Relaxed surfaces of TaS2 (P-62c)

Miller indices refer to the conventional cell with roughly a = 8.8 Å, c = 12.6 Å. A slab's termination, or an adsorbate's site, needn't be the most stable one. Unless it was free, the lattice is the bulk crystal's, which may come from another functional.

A (0001) slab (28 S and 14 Ta atoms), relaxed in r2SCAN+rVV10:
42
Lattice="8.7992 0 0 -4.3996 7.6203 0 0 0 24.3972" pbc="T T F"
S 1.887 0.364 7.447
S 7.54 1.452 7.447
S 4.4 2.54 7.448
S 3.772 5.804 7.447
S 1.254 3.631 7.451
S -1.883 4.719 7.451
S 0.628 6.891 7.451
Ta 0 0 9.002
Ta 5.653 1.087 9.005
Ta 2.514 2.181 9.005
Ta -0.631 3.265 9.01
Ta 5.032 4.352 9.005
Ta 1.888 5.442 9.01
Ta -1.257 6.534 9.01
S 1.884 0.374 10.553
S 7.534 1.445 10.553
S 4.4 2.54 10.565
S 1.253 3.629 10.565
S -1.884 4.72 10.565
S 3.781 5.802 10.553
S 0.63 6.891 10.565
S 5.03 0.729 13.832
S -0.618 1.818 13.844
S 2.516 2.9 13.832
S 5.653 3.991 13.832
S 0 5.08 13.832
S 3.134 6.176 13.844
S -2.516 7.247 13.844
Ta 0 0 15.395
Ta 3.143 1.086 15.387
Ta 6.287 2.179 15.387
Ta 0.632 3.268 15.392
Ta 3.769 4.355 15.387
Ta -1.886 5.439 15.392
Ta 1.254 6.534 15.392
S 5.028 0.729 16.946
S 2.517 2.901 16.946
S 5.654 3.99 16.946
S 0 5.08 16.949
S -0.628 1.817 16.95
S 3.14 6.168 16.95
S -2.512 7.256 16.95
